Relaxed structures from a DFT study of Mn on Ru's site at the coherent twin boundary on (10-12) in Ru (P63/mmc)

They can include metastable forms and reference structures, such as a clean host or a free molecule. Learned potentials proposed many of the starting structures, and made any amorphous part.

A guest at one site (MnRu263, net moment 1.9 μB), relaxed in r2SCAN:
264
Lattice="8.1128 -6.3332 0 8.1128 6.3332 0 0 0 34.8499" pbc="T T T"
Ru 2.702 -0.395 0.463
Ru 5.408 -0.399 0.461
Ru 8.113 -0.403 0.46
Ru 10.818 -0.399 0.461
Ru 13.524 -0.395 0.463
Ru 8.113 5.936 0.451
Ru 5.406 -4.15 0.983
Ru 10.82 -4.15 0.983
Mn 8.113 -4.148 0.98
Ru 5.4 2.187 0.979
Ru 8.113 2.185 0.979
Ru 10.825 2.187 0.979
Ru 4.057 -2.138 2.018
Ru 6.763 -2.135 2.026
Ru 9.462 -2.135 2.026
Ru 12.169 -2.138 2.018
Ru 6.761 4.192 2.017
Ru 9.464 4.192 2.017
Ru 1.357 0.454 2.559
Ru 4.056 0.454 2.558
Ru 6.763 0.458 2.558
Ru 9.463 0.458 2.558
Ru 12.17 0.454 2.558
Ru 14.869 0.454 2.559
Ru 5.412 -3.861 3.613
Ru 10.814 -3.861 3.613
Ru 8.113 -3.85 3.62
Ru 5.408 2.475 3.615
Ru 8.113 2.469 3.612
Ru 10.818 2.475 3.615
Ru 2.7 -1.266 4.106
Ru 5.407 -1.27 4.113
Ru 8.113 -1.277 4.102
Ru 10.819 -1.27 4.113
Ru 13.526 -1.266 4.106
Ru 8.113 5.063 4.109
Ru 1.352 0.719 5.19
Ru 4.055 0.72 5.19
Ru 6.76 0.719 5.189
Ru 9.466 0.719 5.189
Ru 12.17 0.72 5.19
Ru 14.874 0.719 5.19
Ru 4.057 -3.033 5.718
Ru 6.76 -3.031 5.723
Ru 9.466 -3.031 5.723
Ru 12.168 -3.033 5.718
Ru 6.762 3.3 5.721
Ru 9.464 3.3 5.721
Ru 2.704 -1.037 6.688
Ru 5.409 -1.038 6.686
Ru 8.113 -1.034 6.689
Ru 10.817 -1.038 6.686
Ru 13.521 -1.037 6.688
Ru 8.113 5.297 6.689
Ru 8.113 -4.638 7.33
Ru 2.705 1.695 7.331
Ru 5.409 1.699 7.331
Ru 8.113 1.688 7.324
Ru 10.817 1.699 7.331
Ru 13.521 1.695 7.331
Ru 4.056 -2.748 8.641
Ru 6.76 -2.747 8.642
Ru 9.465 -2.747 8.642
Ru 12.169 -2.748 8.641
Ru 1.351 -0.158 8.638
Ru 4.059 -0.159 8.638
Ru 6.757 -0.158 8.639
Ru 9.469 -0.158 8.639
Ru 12.167 -0.159 8.638
Ru 14.875 -0.158 8.638
Ru 6.761 3.587 8.642
Ru 9.465 3.587 8.642
Ru 8.113 -4.639 9.95
Ru 2.704 1.693 9.95
Ru 5.408 1.694 9.948
Ru 10.817 1.694 9.948
Ru 13.522 1.693 9.95
Ru 8.113 1.691 9.951
Ru 2.704 -1.034 10.589
Ru 5.408 -1.034 10.591
Ru 8.113 -1.032 10.589
Ru 10.817 -1.034 10.591
Ru 13.521 -1.034 10.589
Ru 8.113 5.299 10.59
Ru 4.057 -3.032 11.559
Ru 6.761 -3.032 11.558
Ru 9.465 -3.032 11.558
Ru 12.169 -3.032 11.559
Ru 6.761 3.301 11.558
Ru 9.465 3.301 11.558
Ru 1.352 0.72 12.091
Ru 4.056 0.72 12.091
Ru 6.761 0.72 12.091
Ru 9.465 0.72 12.091
Ru 12.169 0.72 12.091
Ru 14.873 0.72 12.091
Ru 2.704 -1.27 13.168
Ru 5.409 -1.27 13.169
Ru 8.113 -1.27 13.169
Ru 10.817 -1.27 13.169
Ru 13.521 -1.27 13.168
Ru 8.113 5.063 13.169
Ru 5.409 -3.859 13.664
Ru 8.113 -3.859 13.663
Ru 10.817 -3.859 13.664
Ru 5.409 2.474 13.663
Ru 8.113 2.474 13.663
Ru 10.817 2.474 13.663
Ru 1.352 0.455 14.721
Ru 4.056 0.455 14.721
Ru 6.761 0.455 14.721
Ru 9.465 0.455 14.721
Ru 12.169 0.455 14.721
Ru 14.874 0.455 14.721
Ru 4.056 -2.138 15.262
Ru 6.761 -2.138 15.262
Ru 9.465 -2.138 15.262
Ru 12.169 -2.138 15.262
Ru 6.761 4.195 15.262
Ru 9.465 4.195 15.262
Ru 5.409 -4.146 16.299
Ru 8.113 -4.146 16.299
Ru 10.817 -4.146 16.299
Ru 5.409 2.187 16.299
Ru 8.113 2.187 16.299
Ru 10.817 2.187 16.299
Ru 2.704 -0.397 16.818
Ru 5.409 -0.397 16.818
Ru 8.113 -0.397 16.818
Ru 10.817 -0.397 16.818
Ru 13.521 -0.397 16.818
Ru 8.113 5.936 16.818
Ru 4.056 -2.417 17.885
Ru 6.761 -2.417 17.885
Ru 9.465 -2.417 17.885
Ru 12.169 -2.417 17.885
Ru 6.761 3.916 17.885
Ru 9.465 3.916 17.885
Ru 6.761 -5.001 18.404
Ru 9.465 -5.001 18.404
Ru 4.056 1.332 18.404
Ru 6.761 1.332 18.404
Ru 9.465 1.332 18.404
Ru 12.169 1.332 18.404
Ru 2.704 -0.676 19.442
Ru 5.409 -0.676 19.442
Ru 8.113 -0.676 19.442
Ru 10.817 -0.676 19.442
Ru 13.521 -0.676 19.442
Ru 8.113 5.657 19.442
Ru 5.409 -3.269 19.983
Ru 8.113 -3.269 19.983
Ru 10.817 -3.269 19.983
Ru 5.409 3.064 19.983
Ru 8.113 3.064 19.982
Ru 10.817 3.064 19.983
Ru 1.352 1.045 21.04
Ru 4.056 1.045 21.04
Ru 6.761 1.045 21.04
Ru 9.465 1.045 21.04
Ru 12.169 1.045 21.04
Ru 14.874 1.045 21.04
Ru 4.056 -1.544 21.535
Ru 6.761 -1.544 21.535
Ru 9.465 -1.544 21.535
Ru 12.169 -1.544 21.535
Ru 6.761 4.789 21.535
Ru 9.465 4.789 21.535
Ru 5.409 -3.534 22.614
Ru 8.113 -3.534 22.613
Ru 10.817 -3.534 22.614
Ru 5.408 2.799 22.613
Ru 8.113 2.799 22.614
Ru 10.817 2.799 22.613
Ru 8.113 -6.115 23.145
Ru 2.704 0.218 23.145
Ru 5.409 0.218 23.145
Ru 8.113 0.218 23.144
Ru 10.817 0.218 23.145
Ru 13.521 0.218 23.145
Ru 4.056 -1.78 24.114
Ru 6.76 -1.78 24.114
Ru 9.465 -1.78 24.114
Ru 12.169 -1.78 24.114
Ru 6.76 4.553 24.114
Ru 9.465 4.553 24.114
Ru 6.761 -4.509 24.756
Ru 9.465 -4.509 24.756
Ru 4.056 1.824 24.756
Ru 6.761 1.824 24.754
Ru 9.465 1.824 24.754
Ru 12.169 1.824 24.756
Ru 5.409 -2.657 26.064
Ru 8.113 -2.656 26.064
Ru 10.817 -2.657 26.064
Ru 2.704 -0.067 26.067
Ru 5.409 -0.068 26.064
Ru 8.113 -0.065 26.069
Ru 10.817 -0.068 26.064
Ru 13.522 -0.067 26.067
Ru 5.409 3.676 26.065
Ru 8.113 3.676 26.064
Ru 10.816 3.676 26.065
Ru 8.113 6.266 26.064
Ru 6.761 -4.51 27.375
Ru 9.465 -4.51 27.375
Ru 4.057 1.824 27.374
Ru 6.761 1.823 27.372
Ru 9.465 1.823 27.372
Ru 12.168 1.824 27.374
Ru 4.056 -1.781 28.015
Ru 6.76 -1.782 28.016
Ru 9.465 -1.782 28.016
Ru 12.17 -1.781 28.015
Ru 6.761 4.551 28.016
Ru 9.464 4.551 28.016
Ru 8.113 -6.114 28.989
Ru 2.705 0.216 28.983
Ru 5.409 0.216 28.985
Ru 8.113 0.216 28.982
Ru 10.817 0.216 28.985
Ru 13.521 0.216 28.983
Ru 5.409 -3.535 29.516
Ru 8.113 -3.535 29.517
Ru 10.817 -3.535 29.516
Ru 5.41 2.797 29.515
Ru 8.113 2.803 29.521
Ru 10.816 2.797 29.515
Ru 4.058 -1.546 30.594
Ru 6.761 -1.546 30.594
Ru 9.465 -1.546 30.594
Ru 12.168 -1.546 30.594
Ru 6.76 4.788 30.595
Ru 9.465 4.788 30.595
Ru 1.352 1.042 31.086
Ru 4.057 1.044 31.09
Ru 6.76 1.043 31.087
Ru 9.465 1.043 31.087
Ru 12.168 1.044 31.09
Ru 14.874 1.042 31.086
Ru 5.408 -3.272 32.146
Ru 10.818 -3.272 32.146
Ru 8.113 3.061 32.146
Ru 8.113 -3.271 32.152
Ru 5.409 3.065 32.15
Ru 10.816 3.065 32.15
Ru 2.706 -0.681 32.685
Ru 5.412 -0.683 32.692
Ru 8.113 -0.678 32.688
Ru 10.814 -0.683 32.692
Ru 13.52 -0.681 32.685
Ru 8.113 5.662 32.694
Ru 6.764 -5.011 33.72
Ru 9.462 -5.011 33.72
Ru 4.057 1.33 33.724
Ru 6.76 1.33 33.726
Ru 9.466 1.33 33.726
Ru 12.169 1.33 33.724
Ru 4.057 -2.418 34.245
Ru 6.762 -2.416 34.242
Ru 9.463 -2.416 34.242
Ru 12.168 -2.418 34.245
Ru 6.761 3.913 34.242
Ru 9.464 3.913 34.242

A guest at one site (MnRu263, net moment 1.9 μB), relaxed in r2SCAN:
264
Lattice="8.1128 -6.3332 0 8.1128 6.3332 0 0 0 34.8499" pbc="T T T"
Ru 2.704 -0.398 0.464
Ru 5.409 -0.398 0.466
Ru 8.113 -0.398 0.467
Ru 10.817 -0.398 0.467
Ru 13.521 -0.398 0.466
Ru 8.113 5.935 0.464
Ru 5.409 -4.146 0.986
Ru 8.114 -4.147 0.984
Ru 10.816 -4.147 0.984
Ru 5.409 2.187 0.986
Ru 8.113 2.185 0.985
Ru 10.817 2.185 0.985
Ru 4.055 -2.139 2.022
Ru 6.762 -2.139 2.024
Ru 9.465 -2.135 2.029
Ru 12.168 -2.139 2.024
Ru 6.762 4.194 2.022
Ru 9.465 4.193 2.021
Ru 1.352 0.458 2.567
Ru 4.056 0.454 2.562
Ru 6.762 0.454 2.565
Ru 9.465 0.455 2.568
Ru 12.168 0.454 2.565
Ru 14.874 0.454 2.562
Ru 5.408 -3.862 3.621
Ru 8.114 -3.859 3.623
Ru 10.815 -3.859 3.623
Ru 5.41 2.471 3.621
Ru 8.113 2.472 3.62
Ru 10.817 2.472 3.62
Ru 2.704 -1.271 4.114
Ru 5.407 -1.271 4.115
Ru 8.114 -1.274 4.124
Ru 10.816 -1.274 4.124
Ru 13.522 -1.271 4.115
Ru 8.113 5.062 4.114
Ru 1.352 0.72 5.194
Ru 4.055 0.722 5.195
Ru 6.763 0.716 5.198
Ru 9.465 0.716 5.209
Ru 12.167 0.716 5.198
Ru 14.875 0.722 5.195
Ru 4.052 -3.039 5.728
Ru 6.766 -3.032 5.723
Ru 9.465 -3.026 5.738
Ru 12.164 -3.032 5.723
Ru 6.765 3.294 5.728
Ru 9.465 3.298 5.728
Ru 2.706 -1.038 6.693
Ru 5.403 -1.044 6.684
Ru 8.126 -1.03 6.722
Ru 10.804 -1.03 6.722
Ru 13.527 -1.044 6.684
Ru 8.111 5.296 6.693
Ru 8.113 -4.646 7.329
Ru 2.704 1.687 7.329
Ru 5.405 1.701 7.334
Ru 8.117 1.68 7.329
Ru 10.813 1.68 7.329
Ru 13.525 1.701 7.334
Ru 4.056 -2.75 8.64
Ru 6.769 -2.74 8.64
Ru 9.465 -2.724 8.64
Ru 12.161 -2.74 8.64
Ru 1.352 -0.164 8.64
Ru 4.07 -0.158 8.64
Ru 6.718 -0.157 8.64
Ru 12.212 -0.157 8.64
Ru 14.86 -0.158 8.64
Mn 9.465 -0.134 8.64
Ru 6.761 3.583 8.64
Ru 9.465 3.576 8.64
Ru 5.405 1.701 9.945
Ru 13.525 1.701 9.945
Ru 8.113 -4.646 9.951
Ru 2.704 1.687 9.951
Ru 8.117 1.68 9.95
Ru 10.813 1.68 9.95
Ru 2.706 -1.038 10.586
Ru 5.403 -1.044 10.595
Ru 8.126 -1.03 10.557
Ru 10.804 -1.03 10.557
Ru 13.527 -1.044 10.595
Ru 8.111 5.296 10.586
Ru 9.465 -3.026 11.541
Ru 4.052 -3.039 11.552
Ru 6.766 -3.032 11.556
Ru 12.164 -3.032 11.556
Ru 6.765 3.294 11.552
Ru 9.465 3.298 11.551
Ru 1.352 0.72 12.086
Ru 4.055 0.722 12.084
Ru 6.763 0.716 12.081
Ru 9.465 0.716 12.071
Ru 12.167 0.716 12.081
Ru 14.875 0.722 12.084
Ru 2.704 -1.271 13.166
Ru 5.407 -1.271 13.165
Ru 8.114 -1.274 13.156
Ru 10.816 -1.274 13.156
Ru 13.522 -1.271 13.165
Ru 8.113 5.062 13.166
Ru 5.408 -3.862 13.659
Ru 8.114 -3.859 13.656
Ru 10.815 -3.859 13.656
Ru 5.41 2.471 13.659
Ru 8.113 2.472 13.659
Ru 10.817 2.472 13.659
Ru 1.352 0.458 14.712
Ru 4.056 0.454 14.717
Ru 6.762 0.454 14.714
Ru 9.465 0.455 14.711
Ru 12.168 0.454 14.714
Ru 14.874 0.454 14.717
Ru 4.055 -2.139 15.257
Ru 6.762 -2.139 15.255
Ru 9.465 -2.135 15.251
Ru 12.168 -2.139 15.255
Ru 6.762 4.194 15.257
Ru 9.465 4.193 15.258
Ru 5.409 -4.146 16.293
Ru 8.114 -4.147 16.295
Ru 10.816 -4.147 16.295
Ru 5.409 2.187 16.293
Ru 8.113 2.185 16.295
Ru 10.817 2.185 16.295
Ru 2.704 -0.398 16.815
Ru 5.409 -0.398 16.813
Ru 8.113 -0.398 16.813
Ru 10.817 -0.398 16.813
Ru 13.521 -0.398 16.813
Ru 8.113 5.935 16.815
Ru 4.057 -2.418 17.882
Ru 6.761 -2.417 17.88
Ru 9.465 -2.418 17.879
Ru 12.169 -2.417 17.88
Ru 6.761 3.915 17.882
Ru 9.465 3.917 17.88
Ru 6.761 -5.002 18.4
Ru 9.465 -5.002 18.4
Ru 4.056 1.332 18.4
Ru 6.761 1.332 18.4
Ru 9.465 1.332 18.4
Ru 12.169 1.332 18.4
Ru 2.704 -0.677 19.439
Ru 5.409 -0.676 19.438
Ru 8.113 -0.677 19.438
Ru 10.817 -0.677 19.438
Ru 13.521 -0.676 19.438
Ru 8.113 5.656 19.439
Ru 5.409 -3.27 19.979
Ru 8.113 -3.269 19.979
Ru 10.817 -3.269 19.979
Ru 5.409 3.063 19.979
Ru 8.113 3.064 19.979
Ru 10.817 3.064 19.979
Ru 1.352 1.045 21.038
Ru 4.057 1.045 21.037
Ru 6.761 1.045 21.037
Ru 9.465 1.045 21.037
Ru 12.169 1.045 21.037
Ru 14.873 1.045 21.037
Ru 4.056 -1.544 21.532
Ru 6.761 -1.544 21.532
Ru 9.465 -1.544 21.531
Ru 12.169 -1.544 21.532
Ru 6.761 4.789 21.532
Ru 9.465 4.789 21.532
Ru 5.409 -3.533 22.611
Ru 8.113 -3.533 22.611
Ru 10.817 -3.533 22.611
Ru 5.408 2.8 22.611
Ru 8.113 2.8 22.611
Ru 10.817 2.8 22.611
Ru 8.113 -6.115 23.143
Ru 2.704 0.218 23.143
Ru 5.408 0.218 23.143
Ru 8.113 0.218 23.143
Ru 10.817 0.218 23.143
Ru 13.522 0.218 23.143
Ru 4.057 -1.78 24.112
Ru 6.761 -1.78 24.112
Ru 9.465 -1.78 24.112
Ru 12.169 -1.78 24.112
Ru 6.761 4.553 24.112
Ru 9.465 4.553 24.113
Ru 6.761 -4.508 24.754
Ru 9.465 -4.508 24.754
Ru 4.056 1.825 24.754
Ru 6.761 1.824 24.755
Ru 9.465 1.825 24.754
Ru 12.169 1.824 24.755
Ru 5.408 -2.655 26.065
Ru 8.113 -2.655 26.065
Ru 10.817 -2.655 26.065
Ru 2.704 -0.066 26.065
Ru 5.408 -0.066 26.065
Ru 8.113 -0.066 26.065
Ru 10.817 -0.066 26.065
Ru 13.522 -0.066 26.065
Ru 5.409 3.678 26.065
Ru 8.112 3.678 26.065
Ru 10.818 3.678 26.065
Ru 8.113 6.267 26.065
Ru 6.761 -4.508 27.375
Ru 9.465 -4.508 27.375
Ru 4.056 1.825 27.375
Ru 6.761 1.824 27.374
Ru 9.465 1.825 27.375
Ru 12.169 1.824 27.374
Ru 4.057 -1.78 28.017
Ru 6.761 -1.78 28.017
Ru 9.465 -1.78 28.017
Ru 12.169 -1.78 28.017
Ru 6.761 4.553 28.017
Ru 9.465 4.553 28.017
Ru 8.113 -6.115 28.986
Ru 2.704 0.218 28.986
Ru 5.408 0.218 28.986
Ru 8.113 0.218 28.986
Ru 10.817 0.218 28.986
Ru 13.522 0.218 28.986
Ru 5.409 -3.533 29.518
Ru 8.113 -3.533 29.518
Ru 10.817 -3.533 29.518
Ru 5.408 2.8 29.518
Ru 8.113 2.8 29.518
Ru 10.817 2.8 29.518
Ru 4.056 -1.544 30.597
Ru 6.761 -1.544 30.597
Ru 9.465 -1.544 30.598
Ru 12.169 -1.544 30.597
Ru 6.761 4.789 30.597
Ru 9.465 4.789 30.597
Ru 1.352 1.045 31.091
Ru 4.057 1.045 31.092
Ru 6.761 1.045 31.092
Ru 9.465 1.045 31.092
Ru 12.169 1.045 31.092
Ru 14.873 1.045 31.092
Ru 5.409 -3.27 32.15
Ru 5.409 3.063 32.15
Ru 8.113 -3.269 32.15
Ru 10.817 -3.269 32.15
Ru 8.113 3.064 32.15
Ru 10.817 3.064 32.15
Ru 2.704 -0.677 32.69
Ru 5.409 -0.676 32.691
Ru 8.113 -0.677 32.691
Ru 10.817 -0.677 32.691
Ru 13.521 -0.676 32.691
Ru 8.113 5.656 32.69
Ru 6.761 -5.002 33.729
Ru 9.465 -5.002 33.729
Ru 4.056 1.332 33.729
Ru 6.761 1.332 33.729
Ru 9.465 1.332 33.729
Ru 12.169 1.332 33.729
Ru 4.057 -2.418 34.248
Ru 6.761 -2.417 34.249
Ru 12.169 -2.417 34.249
Ru 6.761 3.915 34.248
Ru 9.465 3.917 34.249
Ru 9.465 -2.418 34.251

A guest at one site (MnRu263, net moment 2.1 μB), relaxed in r2SCAN:
264
Lattice="8.1128 -6.3332 0 8.1128 6.3332 0 0 0 34.8499" pbc="T T T"
Ru 2.704 -0.4 0.457
Ru 5.408 -0.397 0.459
Ru 8.112 -0.397 0.459
Ru 10.818 -0.397 0.459
Ru 13.522 -0.397 0.459
Ru 8.113 5.933 0.457
Ru 5.409 -4.146 0.979
Ru 8.112 -4.148 0.975
Ru 10.818 -4.148 0.975
Ru 5.408 2.187 0.979
Ru 8.113 2.185 0.976
Ru 10.817 2.185 0.976
Ru 4.056 -2.139 2.015
Ru 6.76 -2.138 2.014
Ru 9.465 -2.139 2.014
Ru 12.17 -2.138 2.014
Ru 6.761 4.194 2.015
Ru 9.465 4.198 2.019
Ru 1.352 0.455 2.556
Ru 4.057 0.457 2.561
Ru 6.76 0.455 2.557
Ru 9.465 0.456 2.557
Ru 12.17 0.455 2.557
Ru 14.873 0.457 2.561
Ru 5.408 -3.86 3.616
Ru 8.11 -3.862 3.605
Ru 10.82 -3.862 3.605
Ru 5.409 2.473 3.616
Ru 8.113 2.472 3.613
Ru 10.817 2.472 3.613
Ru 2.706 -1.271 4.107
Ru 5.409 -1.271 4.109
Ru 8.112 -1.271 4.104
Ru 10.818 -1.271 4.104
Ru 13.521 -1.271 4.109
Ru 8.112 5.062 4.107
Ru 1.352 0.727 5.189
Ru 4.058 0.721 5.187
Ru 6.763 0.717 5.19
Ru 9.465 0.721 5.187
Ru 12.167 0.717 5.19
Ru 14.872 0.721 5.187
Ru 4.057 -3.034 5.72
Ru 6.765 -3.033 5.722
Ru 9.465 -3.038 5.696
Ru 12.165 -3.033 5.722
Ru 6.76 3.299 5.72
Ru 9.465 3.306 5.722
Ru 2.702 -1.039 6.688
Ru 5.412 -1.039 6.691
Ru 8.11 -1.032 6.683
Ru 10.82 -1.032 6.683
Ru 13.518 -1.039 6.691
Ru 8.115 5.295 6.688
Ru 8.11 -4.669 7.299
Ru 2.707 1.664 7.299
Ru 5.404 1.694 7.331
Ru 8.114 1.7 7.329
Ru 10.816 1.7 7.329
Ru 13.526 1.694 7.331
Ru 4.064 -2.749 8.64
Ru 6.772 -2.737 8.64
Mn 9.465 -2.724 8.64
Ru 12.158 -2.737 8.64
Ru 1.352 -0.155 8.64
Ru 4.057 -0.164 8.64
Ru 6.767 -0.153 8.64
Ru 9.465 -0.16 8.64
Ru 12.163 -0.153 8.64
Ru 14.873 -0.164 8.64
Ru 6.753 3.584 8.64
Ru 9.465 3.59 8.64
Ru 5.404 1.694 9.949
Ru 8.114 1.7 9.95
Ru 10.816 1.7 9.95
Ru 13.526 1.694 9.949
Ru 8.11 -4.669 9.98
Ru 2.707 1.664 9.98
Ru 2.702 -1.039 10.591
Ru 5.412 -1.039 10.588
Ru 8.11 -1.032 10.596
Ru 10.82 -1.032 10.596
Ru 13.518 -1.039 10.588
Ru 8.115 5.295 10.591
Ru 4.057 -3.034 11.559
Ru 6.765 -3.033 11.557
Ru 9.465 -3.038 11.583
Ru 12.165 -3.033 11.557
Ru 6.76 3.299 11.559
Ru 9.465 3.306 11.557
Ru 1.352 0.727 12.091
Ru 4.058 0.721 12.092
Ru 6.763 0.717 12.089
Ru 9.465 0.721 12.092
Ru 12.167 0.717 12.089
Ru 14.872 0.721 12.092
Ru 2.706 -1.271 13.172
Ru 5.409 -1.271 13.171
Ru 8.112 -1.271 13.175
Ru 10.818 -1.271 13.175
Ru 13.521 -1.271 13.171
Ru 8.112 5.062 13.172
Ru 5.408 -3.86 13.663
Ru 8.11 -3.862 13.674
Ru 10.82 -3.862 13.674
Ru 5.409 2.473 13.663
Ru 8.113 2.472 13.667
Ru 10.817 2.472 13.667
Ru 1.352 0.455 14.723
Ru 4.057 0.457 14.718
Ru 6.76 0.455 14.722
Ru 9.465 0.456 14.722
Ru 12.17 0.455 14.722
Ru 14.873 0.457 14.718
Ru 4.056 -2.139 15.265
Ru 6.76 -2.138 15.265
Ru 9.465 -2.139 15.265
Ru 12.17 -2.138 15.265
Ru 6.761 4.194 15.265
Ru 9.465 4.198 15.261
Ru 5.409 -4.146 16.301
Ru 8.112 -4.148 16.304
Ru 10.818 -4.148 16.304
Ru 5.408 2.187 16.301
Ru 8.113 2.185 16.303
Ru 10.817 2.185 16.303
Ru 2.704 -0.4 16.823
Ru 5.408 -0.397 16.82
Ru 8.112 -0.397 16.82
Ru 10.818 -0.397 16.82
Ru 13.522 -0.397 16.82
Ru 8.113 5.933 16.823
Ru 4.057 -2.417 17.886
Ru 6.761 -2.418 17.888
Ru 9.465 -2.417 17.887
Ru 12.169 -2.418 17.888
Ru 6.76 3.917 17.886
Ru 9.465 3.916 17.887
Ru 6.76 -5.001 18.406
Ru 9.465 -5.002 18.407
Ru 4.057 1.332 18.406
Ru 6.761 1.332 18.406
Ru 9.465 1.334 18.404
Ru 12.169 1.332 18.406
Ru 2.705 -0.677 19.444
Ru 5.408 -0.677 19.444
Ru 8.113 -0.677 19.444
Ru 10.817 -0.677 19.444
Ru 13.522 -0.677 19.444
Ru 8.112 5.656 19.444
Ru 5.409 -3.27 19.985
Ru 8.113 -3.27 19.985
Ru 10.817 -3.27 19.985
Ru 5.408 3.063 19.985
Ru 8.113 3.063 19.984
Ru 10.817 3.063 19.984
Ru 1.352 1.045 21.042
Ru 4.056 1.044 21.042
Ru 6.761 1.045 21.041
Ru 9.465 1.045 21.041
Ru 12.169 1.045 21.041
Ru 14.873 1.044 21.042
Ru 4.057 -1.544 21.536
Ru 6.761 -1.544 21.536
Ru 9.465 -1.544 21.536
Ru 12.169 -1.544 21.536
Ru 6.761 4.789 21.536
Ru 9.465 4.789 21.536
Ru 5.409 -3.534 22.615
Ru 8.113 -3.534 22.614
Ru 10.817 -3.534 22.614
Ru 5.409 2.799 22.615
Ru 8.113 2.799 22.614
Ru 10.817 2.799 22.614
Ru 8.113 -6.115 23.146
Ru 2.704 0.218 23.146
Ru 5.409 0.218 23.146
Ru 8.113 0.218 23.146
Ru 10.817 0.218 23.146
Ru 13.521 0.218 23.146
Ru 4.056 -1.78 24.114
Ru 6.761 -1.779 24.114
Ru 9.465 -1.779 24.115
Ru 12.169 -1.779 24.114
Ru 6.761 4.553 24.114
Ru 9.465 4.554 24.114
Ru 6.761 -4.509 24.756
Ru 9.465 -4.508 24.755
Ru 4.056 1.824 24.756
Ru 6.761 1.825 24.755
Ru 9.465 1.824 24.755
Ru 12.169 1.825 24.755
Ru 5.409 -2.656 26.065
Ru 8.113 -2.656 26.065
Ru 10.817 -2.656 26.065
Ru 2.704 -0.067 26.065
Ru 5.409 -0.067 26.065
Ru 8.113 -0.067 26.065
Ru 10.817 -0.067 26.065
Ru 13.521 -0.067 26.065
Ru 5.408 3.677 26.065
Ru 8.113 3.677 26.065
Ru 10.817 3.677 26.065
Ru 8.113 6.266 26.065
Ru 6.761 -4.509 27.374
Ru 9.465 -4.508 27.374
Ru 4.056 1.824 27.374
Ru 6.761 1.825 27.374
Ru 9.465 1.824 27.374
Ru 12.169 1.825 27.374
Ru 4.056 -1.78 28.015
Ru 6.761 -1.779 28.015
Ru 9.465 -1.779 28.014
Ru 12.169 -1.779 28.015
Ru 6.761 4.553 28.015
Ru 9.465 4.554 28.015
Ru 8.113 -6.115 28.983
Ru 2.704 0.218 28.983
Ru 5.409 0.218 28.983
Ru 8.113 0.218 28.983
Ru 10.817 0.218 28.983
Ru 13.521 0.218 28.983
Ru 5.409 -3.534 29.514
Ru 8.113 -3.534 29.515
Ru 10.817 -3.534 29.515
Ru 5.409 2.799 29.514
Ru 8.113 2.799 29.515
Ru 10.817 2.799 29.515
Ru 4.057 -1.544 30.594
Ru 6.761 -1.544 30.593
Ru 9.465 -1.544 30.593
Ru 12.169 -1.544 30.593
Ru 6.761 4.789 30.594
Ru 9.465 4.789 30.593
Ru 1.352 1.045 31.088
Ru 4.056 1.044 31.087
Ru 6.761 1.045 31.088
Ru 9.465 1.045 31.088
Ru 12.169 1.045 31.088
Ru 14.873 1.044 31.087
Ru 5.409 -3.27 32.145
Ru 8.113 -3.27 32.145
Ru 10.817 -3.27 32.145
Ru 5.408 3.063 32.145
Ru 8.113 3.063 32.145
Ru 10.817 3.063 32.145
Ru 2.705 -0.677 32.685
Ru 5.408 -0.677 32.685
Ru 8.113 -0.677 32.685
Ru 10.817 -0.677 32.685
Ru 13.522 -0.677 32.685
Ru 8.112 5.656 32.685
Ru 6.76 -5.001 33.723
Ru 9.465 -5.002 33.722
Ru 4.057 1.332 33.723
Ru 6.761 1.332 33.723
Ru 9.465 1.334 33.725
Ru 12.169 1.332 33.723
Ru 4.057 -2.417 34.243
Ru 6.761 -2.418 34.241
Ru 9.465 -2.417 34.242
Ru 12.169 -2.418 34.241
Ru 6.76 3.917 34.243
Ru 9.465 3.916 34.242
